Relaxed structures: Pn-3m SiC2N4(100) on Pm-3m BaZrO3(100)

2 cells of SiC2N4(100) on 5 of BaZrO3(100), with [01-1] along [012]; the film is strained by −0.1% and −0.1% in the plane and −0.5% along its normal. The learned potential PET-MAD placed the film on the substrate, for up to three pairs of terminations. DFT then relaxed up to 6 Å on each side of the interface, with the rest of the substrate held and the rest of the film rigid, and the same atoms of each slab alone.

The interface (25 Ba, 24 C, 48 N, 75 O, 12 Si and 25 Zr atoms), relaxed in r2SCAN+rVV10:
209
Lattice="4.1947 8.3894 0 -8.3894 4.1947 0 0 0 51.84" pbc="T T F"
O -2.106 2.092 6.532
O -6.301 6.287 6.532
O -2.106 6.287 6.532
O 2.089 6.287 6.532
O -2.106 10.481 6.532
Ba -8.383 4.197 6.682
Ba -4.188 4.197 6.682
Ba 0.007 4.197 6.682
Ba -4.188 8.392 6.682
Ba 0.007 8.392 6.682
Zr -2.097 2.097 8.573
O -0.001 2.091 8.599
O -6.294 4.192 8.599
O -2.1 4.192 8.599
O 2.095 4.192 8.599
Zr -6.291 6.291 8.573
O -4.196 6.285 8.599
Zr -2.097 6.291 8.573
O -0.001 6.285 8.599
Zr 2.098 6.291 8.573
O -2.1 8.387 8.599
O 2.095 8.387 8.599
O -4.196 10.48 8.599
Zr -2.097 10.486 8.573
O -0.001 10.48 8.599
Ba 0 -0.001 10.747
O -2.098 2.096 10.724
Ba -4.195 4.194 10.747
Ba 0 4.194 10.747
O -6.293 6.29 10.724
O -2.098 6.29 10.724
O 2.097 6.29 10.724
Ba -4.194 8.389 10.747
Ba 0 8.389 10.747
O -2.098 10.485 10.724
O -4.195 2.097 12.813
Zr -2.097 2.097 12.813
O 0 2.097 12.813
O -6.292 4.195 12.813
O -2.097 4.195 12.813
O 2.097 4.195 12.813
Zr -6.292 6.292 12.813
O -4.195 6.292 12.813
Zr -2.097 6.292 12.813
O 0 6.292 12.813
Zr 2.097 6.292 12.813
O -2.097 8.389 12.813
O 2.097 8.389 12.813
O -4.195 10.487 12.813
Zr -2.097 10.487 12.813
Ba 0 0 14.911
O -2.097 2.097 14.911
Ba -4.195 4.195 14.911
Ba 0 4.195 14.911
O -6.292 6.292 14.911
O -2.097 6.292 14.911
O 2.097 6.292 14.911
Ba -4.195 8.389 14.911
Ba 0 8.389 14.911
O -2.097 10.487 14.911
O -4.195 2.097 17.008
Zr -2.097 2.097 17.008
O 0 2.097 17.008
O -6.292 4.195 17.008
O -2.097 4.195 17.008
O 2.097 4.195 17.008
Zr -6.292 6.292 17.008
O -4.195 6.292 17.008
Zr -2.097 6.292 17.008
O 0 6.292 17.008
Zr 2.097 6.292 17.008
O -2.097 8.389 17.008
O 2.097 8.389 17.008
O -4.195 10.487 17.008
Zr -2.097 10.487 17.008
Ba 0 0 19.105
O -2.097 2.097 19.105
Ba -4.195 4.195 19.105
Ba 0 4.195 19.105
O -6.292 6.292 19.105
O -2.097 6.292 19.105
O 2.097 6.292 19.105
Ba -4.195 8.389 19.105
Ba 0 8.389 19.105
O -2.097 10.487 19.105
O -0.004 2.103 21.111
O -2.108 8.394 21.113
O -4.18 2.099 21.22
Zr -2.083 2.101 21.2
O -6.274 4.176 21.223
O -2.108 4.207 21.229
Zr -6.308 6.279 21.219
Zr -2.092 6.304 21.192
O 0 6.273 21.153
Zr 2.097 6.295 21.189
O -6.264 8.379 21.2
O 2.087 8.403 21.192
O -4.177 10.512 21.199
Zr -2.089 10.472 21.177
O -4.205 6.275 21.254
O 2.077 6.318 23.235
O -1.925 2.122 23.349
Ba -4.201 4.175 23.269
Ba 0.046 4.195 23.263
O -6.528 6.266 23.334
O -2.003 6.484 23.292
Ba -4.218 8.408 23.253
Ba 0.041 8.351 23.326
Ba 4.138 8.377 23.303
O -2.029 10.327 23.334
O -4.136 6.308 24.918
O -6.305 8.352 25.15
O -4.161 10.446 25.098
O -6.29 4.212 25.209
O -2.035 4.164 25.177
O -0.012 6.286 25.209
O 2.125 8.441 25.165
O -4.187 2.138 25.279
Zr -2.039 6.107 25.295
Zr 2.064 6.219 25.335
Zr -2.183 10.625 25.294
Zr -2.254 2.038 25.386
Zr -6.104 6.329 25.403
O -1.914 8.501 25.948
O 0.18 2.042 26.273
N 2.355 6.491 27.401
N -5.191 6.253 27.487
C -4.024 6.436 27.549
N -2.764 6.596 27.535
Si -2.047 8.175 27.537
C 3.018 7.458 27.655
Si -0.249 1.638 27.788
N -1.837 2.42 27.855
N 3.75 8.375 28.002
N -2.97 9.417 28.245
N -0.551 8.053 28.324
C -2.612 3.03 28.597
C 0.105 7.266 28.978
C -3.908 9.579 29.014
N 0.8 2.02 29.099
N -3.403 3.67 29.229
C -6.762 5.426 29.531
N 0.751 6.496 29.638
N -4.8 9.784 29.783
N -5.975 4.629 29.99
Si -4.465 4.081 30.522
Si 2.134 6.075 30.515
N -4.584 2.637 31.42
N 1.708 4.734 31.42
N -3.805 5.366 31.399
N 2.487 7.463 31.399
C 1.05 3.992 32.118
C -3.148 6.089 32.113
C 3.144 8.187 32.113
C -1.047 10.285 32.118
N -0.395 0.531 32.815
N 0.394 3.256 32.822
N -2.493 6.823 32.815
N -1.704 9.548 32.822
Si -0.003 1.893 33.765
Si -2.1 8.185 33.765
N -1.369 2.276 34.71
N -7.022 5.702 34.709
N -0.73 7.8 34.709
N -3.466 8.568 34.71
C -2.095 2.941 35.429
C -6.286 5.058 35.416
C 0.006 7.155 35.416
C -4.193 9.233 35.429
N -2.835 3.599 36.128
N -5.56 4.393 36.124
N 0.732 6.491 36.124
N -4.932 9.892 36.128
Si -4.2 3.997 37.068
Si 2.093 6.094 37.068
N -4.584 2.637 38.024
N 1.708 4.734 38.024
N -3.805 5.366 38.003
N 2.487 7.463 38.003
C 1.05 3.992 38.721
C -3.148 6.089 38.716
C 3.144 8.187 38.716
C -1.047 10.285 38.721
N -0.395 0.531 39.418
N 0.394 3.256 39.425
N -2.493 6.823 39.418
N -1.704 9.548 39.425
Si 0.017 1.881 40.313
Si -2.08 8.173 40.313
N -7.016 5.668 41.239
N -0.724 7.765 41.239
N -1.276 2.288 41.326
N -3.374 8.58 41.326
C -2.352 2.563 41.755
C -4.45 8.855 41.755
C -6.473 4.815 41.88
C -0.181 6.912 41.88
N -3.45 2.931 42.124
N -5.547 9.223 42.124
N -5.917 3.984 42.562
N 0.375 6.082 42.562
Si -4.895 2.718 42.856
Si 1.397 4.816 42.856
N 0.998 3.53 43.73
N -1.1 9.822 43.73
C -0.203 3.295 44.2
C -2.301 9.586 44.2
N -1.265 3.026 44.625
N -3.363 9.318 44.625

The strained slab of Pn-3m SiC2N4(100) alone (24 C, 48 N and 12 Si atoms), relaxed in r2SCAN+rVV10:
84
Lattice="4.1947 8.3894 0 -8.3894 4.1947 0 0 0 30.72" pbc="T T F"
N -0.056 1.283 6.519
C -1.132 0.658 6.878
N -3.615 6.843 6.962
N -6.044 6.867 6.958
C -4.861 6.871 6.986
N 2.085 8.463 7.182
Si 0.814 2.106 7.626
Si -2.408 7.524 7.82
N -0.947 6.821 7.919
N 0.069 3.487 8.343
C 0.064 6.802 8.621
N -2.639 8.958 8.615
C -1.042 3.617 8.808
C -3.704 9.558 8.8
N -4.807 4.43 8.995
C -5.93 4.889 9.034
N -7.047 5.353 8.995
N -4.702 10.176 8.979
N -2.133 3.812 9.279
N 1.001 6.698 9.335
Si -3.552 4.145 10.078
Si 2.462 6.349 10.11
N -4.069 2.838 11.011
N 2.223 4.936 11.011
N -3.29 5.568 10.991
N 3.002 7.665 10.991
C 1.565 4.194 11.709
C -2.633 6.291 11.704
C 3.659 8.388 11.704
C -0.532 10.486 11.709
N 0.12 0.733 12.406
N 0.909 3.457 12.413
N -1.978 7.025 12.406
N -1.188 9.749 12.413
Si 0.512 2.095 13.356
Si -1.585 8.387 13.356
N -0.854 2.478 14.302
N -6.507 5.904 14.3
N -0.214 8.001 14.3
N -2.951 8.77 14.302
C -1.58 3.143 15.02
C -5.77 5.259 15.007
C 0.522 7.357 15.007
C -3.677 9.435 15.02
N -2.319 3.801 15.719
N -5.045 4.595 15.715
N 1.247 6.692 15.715
N -4.417 10.093 15.719
Si -3.684 4.199 16.659
Si 2.608 6.296 16.659
N -4.069 2.838 17.615
N 2.223 4.936 17.615
N -3.29 5.568 17.594
N 3.002 7.665 17.594
C 1.565 4.194 18.312
C -2.633 6.291 18.307
C 3.659 8.388 18.307
C -0.532 10.486 18.312
N 0.12 0.733 19.009
N 0.909 3.457 19.016
N -1.978 7.025 19.009
N -1.188 9.749 19.016
Si 0.532 2.083 19.905
Si -1.565 8.375 19.905
N -6.5 5.869 20.83
N -0.208 7.967 20.83
N -0.761 2.489 20.918
N -2.859 8.781 20.918
C -1.837 2.765 21.346
C -3.934 9.057 21.346
C -5.958 5.017 21.471
C 0.334 7.114 21.471
N -2.935 3.133 21.715
N -5.032 9.425 21.715
N -5.402 4.186 22.153
N 0.89 6.283 22.153
Si -4.38 2.92 22.447
Si 1.912 5.017 22.447
N 1.513 3.732 23.321
N -0.585 10.024 23.321
C 0.312 3.496 23.791
C -1.785 9.788 23.791
N -0.75 3.227 24.216
N -2.847 9.519 24.216

The interface (25 Ba, 24 C, 48 N, 75 O, 12 Si and 25 Zr atoms), relaxed in r2SCAN+rVV10:
209
Lattice="4.1947 8.3894 0 -8.3894 4.1947 0 0 0 51.84" pbc="T T F"
Zr -2.099 2.093 6.541
O 0.002 2.095 6.513
O -6.289 4.192 6.514
O -2.094 4.192 6.514
Zr -6.294 6.288 6.541
O -4.192 6.289 6.513
Zr -2.099 6.288 6.541
O 0.002 6.289 6.513
Zr 2.096 6.288 6.541
O -6.289 8.387 6.514
O -2.094 8.387 6.514
O 2.101 8.387 6.514
O -4.192 10.484 6.513
Zr -2.099 10.483 6.541
O 0.002 10.484 6.513
Ba -4.197 4.192 8.448
Ba -0.002 4.192 8.448
Ba -4.197 8.387 8.448
Ba -0.002 8.387 8.448
Ba 4.193 8.387 8.448
O -2.095 2.096 8.524
O -6.29 6.29 8.524
O -2.095 6.29 8.524
O 2.1 6.291 8.524
O -2.095 10.485 8.524
Zr -2.1 2.096 10.643
O 0.001 2.095 10.634
O -6.289 4.194 10.636
O -2.094 4.194 10.636
Zr -6.294 6.291 10.643
O -4.193 6.289 10.634
Zr -2.1 6.291 10.643
O 0.001 6.289 10.634
Zr 2.095 6.291 10.643
O -6.289 8.388 10.636
O -2.094 8.388 10.636
O 2.1 8.388 10.636
O -4.193 10.484 10.634
Zr -2.1 10.486 10.643
O 0.001 10.484 10.634
Ba 0 0 12.719
O -2.097 2.097 12.719
Ba -4.195 4.195 12.719
Ba 0 4.195 12.719
O -6.292 6.292 12.719
O -2.097 6.292 12.719
O 2.097 6.292 12.719
Ba -4.195 8.389 12.719
Ba 0 8.389 12.719
O -2.097 10.487 12.719
O -4.195 2.097 14.816
Zr -2.097 2.097 14.816
O 0 2.097 14.816
O -6.292 4.195 14.816
O -2.097 4.195 14.816
O 2.097 4.195 14.816
Zr -6.292 6.292 14.816
O -4.195 6.292 14.816
Zr -2.097 6.292 14.816
O 0 6.292 14.816
Zr 2.097 6.292 14.816
O -2.097 8.389 14.816
O 2.097 8.389 14.816
O -4.195 10.487 14.816
Zr -2.097 10.487 14.816
Ba 0 0 16.913
O -2.097 2.097 16.913
Ba -4.195 4.195 16.913
Ba 0 4.195 16.913
O -6.292 6.292 16.913
O -2.097 6.292 16.913
O 2.097 6.292 16.913
Ba -4.195 8.389 16.913
Ba 0 8.389 16.913
O -2.097 10.487 16.913
O -4.195 2.097 19.011
Zr -2.097 2.097 19.011
O 0 2.097 19.011
O -6.292 4.195 19.011
O -2.097 4.195 19.011
O 2.097 4.195 19.011
Zr -6.292 6.292 19.011
O -4.195 6.292 19.011
Zr -2.097 6.292 19.011
O 0 6.292 19.011
Zr 2.097 6.292 19.011
O -2.097 8.389 19.011
O 2.097 8.389 19.011
O -4.195 10.487 19.011
Zr -2.097 10.487 19.011
O -2.044 2.155 21.109
Ba -4.219 4.127 21.103
Ba 0.005 4.157 21.097
O -6.342 6.275 21.137
O 1.999 6.267 21.091
Ba 0.042 8.44 21.114
Ba 4.15 8.364 21.122
Ba -4.239 8.468 21.109
O -2.111 10.476 21.071
O -2.049 6.246 21.15
O -4.211 2.118 23.038
Zr -2.143 6.28 23.125
O -4.218 10.479 23.073
O -6.284 4.22 23.238
O 2.037 4.167 23.153
Zr -6.291 6.297 23.183
O -4.204 6.317 23.197
O 2.073 8.385 23.171
Zr -2.093 10.482 23.213
Zr -2.105 2.102 23.319
Zr 2.007 6.285 23.271
O -2.123 8.35 23.271
O 0.015 2.099 23.401
O -2.115 4.242 23.405
O -0.101 6.308 23.485
O 2.227 6.143 25.215
Ba -4.17 8.609 25.177
O -2.079 10.488 25.21
Ba -4.266 12.409 25.174
O -2.411 2.049 25.265
Ba -4.253 3.984 25.33
O -6.054 6.492 25.439
Ba -0.036 8.495 25.403
Ba 0.111 4.14 25.534
O -2.903 6.373 26.108
C -6.292 6.014 26.717
N 0.781 1.789 26.978
N -5.27 5.636 27.466
Si -3.713 6.379 27.519
N 3.06 8.311 27.623
N 0.748 7.496 27.746
C 1.865 7.902 27.739
N -4.134 8.043 27.97
Si -0.31 1.3 28.177
N -1.436 2.593 28.434
C -5.225 8.422 28.379
C -2.635 2.541 28.628
N -3.846 2.534 28.741
N 2.065 4.645 28.668
N -2.672 5.732 28.723
C -1.549 5.59 29.164
N -2.287 11.524 29.386
C -7.194 4.101 29.542
N -7.965 5.031 29.659
N -0.466 5.399 29.662
Si -4.954 2.807 30.022
Si 1.118 4.976 30.073
N 1.104 3.502 30.931
N -4.409 4.134 30.911
N 1.883 6.231 30.911
N -0.994 9.794 30.931
C 0.446 2.76 31.629
C -3.753 4.857 31.624
C 2.539 6.955 31.624
C -1.652 9.052 31.629
N -0.211 2.023 32.333
N -3.097 5.591 32.326
N 3.195 7.688 32.326
N -2.308 8.316 32.333
Si -0.607 0.661 33.276
Si -2.705 6.953 33.276
N -1.973 1.044 34.221
N -7.626 4.47 34.22
N -1.334 6.568 34.22
N -4.07 7.336 34.221
C -2.699 1.709 34.94
C -6.89 3.825 34.927
C -0.598 5.923 34.927
C -4.797 8.001 34.94
N -3.439 2.367 35.639
N -6.165 3.161 35.635
N 0.127 5.259 35.635
N -5.536 8.659 35.639
Si -4.804 2.765 36.579
Si 1.488 4.862 36.579
N 1.104 3.502 37.535
N -4.409 4.134 37.514
N 1.883 6.231 37.514
N -0.994 9.794 37.535
C 0.446 2.76 38.232
C -3.753 4.857 38.227
C 2.539 6.955 38.227
C -1.652 9.052 38.232
N -0.211 2.023 38.936
N -3.097 5.591 38.929
N 3.195 7.688 38.929
N -2.308 8.316 38.936
Si -0.587 0.649 39.825
Si -2.685 6.941 39.825
N -7.62 4.436 40.75
N -1.328 6.533 40.75
N -1.881 1.056 40.837
N -3.978 7.348 40.837
C -5.054 7.623 41.266
C 1.238 9.721 41.266
C -7.078 3.583 41.391
C -0.786 5.68 41.391
N -6.151 7.991 41.635
N 0.141 10.088 41.635
N -0.23 4.85 42.073
N -2.327 11.142 42.073
Si 0.793 3.584 42.367
Si -1.305 9.876 42.367
N 0.393 2.298 43.241
N -1.704 8.59 43.241
C -0.808 2.062 43.711
C -2.905 8.354 43.711
N -1.869 1.793 44.136
N -3.967 8.085 44.136
